Relaxed structures: Fm-3m YN(100) on P63/mmc MoSe2(0001)

5 cells of YN(100) on 6 of MoSe2(0001), with [011] along [11-20]; the film is strained by −0.4% and −4.2% in the plane and +1.1% along its normal. The learned potential PET-MAD placed the film on the substrate, for up to three pairs of terminations. DFT then relaxed up to 6 Å on each side of the interface, with the rest of the substrate held and the rest of the film rigid, and the same atoms of each slab alone.

The strained slab of Fm-3m YN(100) alone (50 N and 50 Y atoms), relaxed in r2SCAN+rVV10:
100
Lattice="3.31 0 0 0 17.1991 0 0 0 35.84" pbc="T T F"
Y 0.772 0.878 6.847
Y 0.773 4.318 6.847
Y 0.773 7.758 6.848
Y 0.773 11.197 6.848
Y 0.773 14.637 6.847
N 2.426 2.596 6.901
N 2.426 6.036 6.9
N 2.425 9.476 6.901
N 2.426 12.916 6.901
N 2.425 16.356 6.902
N 0.77 0.881 9.252
Y 2.429 2.598 9.265
N 0.771 4.321 9.252
Y 2.429 6.037 9.266
N 0.77 7.76 9.252
Y 2.43 9.478 9.266
N 0.77 11.2 9.252
Y 2.429 12.918 9.266
N 0.771 14.639 9.252
Y 2.43 16.358 9.265
Y 0.773 0.88 11.744
N 2.428 2.6 11.744
Y 0.773 4.32 11.744
N 2.428 6.04 11.744
Y 0.773 7.76 11.744
N 2.428 9.479 11.744
Y 0.773 11.199 11.744
N 2.428 12.919 11.744
Y 0.773 14.639 11.744
N 2.428 16.359 11.744
N 0.773 0.88 14.215
Y 2.428 2.6 14.215
N 0.773 4.32 14.215
Y 2.428 6.04 14.215
N 0.773 7.76 14.215
Y 2.428 9.479 14.215
N 0.773 11.199 14.215
Y 2.428 12.919 14.215
N 0.773 14.639 14.215
Y 2.428 16.359 14.215
Y 0.773 0.88 16.686
N 2.428 2.6 16.686
Y 0.773 4.32 16.686
N 2.428 6.04 16.686
Y 0.773 7.76 16.686
N 2.428 9.479 16.686
Y 0.773 11.199 16.686
N 2.428 12.919 16.686
Y 0.773 14.639 16.686
N 2.428 16.359 16.686
N 0.773 0.88 19.157
Y 2.428 2.6 19.157
N 0.773 4.32 19.157
Y 2.428 6.04 19.157
N 0.773 7.76 19.157
Y 2.428 9.479 19.157
N 0.773 11.199 19.157
Y 2.428 12.919 19.157
N 0.773 14.639 19.157
Y 2.428 16.359 19.157
Y 0.773 0.88 21.628
N 2.428 2.6 21.628
Y 0.773 4.32 21.628
N 2.428 6.04 21.628
Y 0.773 7.76 21.628
N 2.428 9.479 21.628
Y 0.773 11.199 21.628
N 2.428 12.919 21.628
Y 0.773 14.639 21.628
N 2.428 16.359 21.628
N 0.773 0.88 24.099
Y 2.428 2.6 24.099
N 0.773 4.32 24.099
Y 2.428 6.04 24.099
N 0.773 7.76 24.099
Y 2.428 9.479 24.099
N 0.773 11.199 24.099
Y 2.428 12.919 24.099
N 0.773 14.639 24.099
Y 2.428 16.359 24.099
Y 0.776 0.879 26.575
N 2.425 2.6 26.589
Y 0.776 4.319 26.575
N 2.425 6.04 26.589
Y 0.776 7.759 26.575
N 2.425 9.479 26.589
Y 0.776 11.199 26.575
N 2.425 12.919 26.589
Y 0.776 14.639 26.575
N 2.425 16.359 26.589
N 0.77 0.877 28.941
N 0.77 4.317 28.941
N 0.77 7.757 28.941
N 0.77 11.197 28.941
N 0.77 14.636 28.941
Y 2.428 2.598 28.993
Y 2.428 6.037 28.993
Y 2.428 9.477 28.993
Y 2.428 12.917 28.993
Y 2.428 16.357 28.993
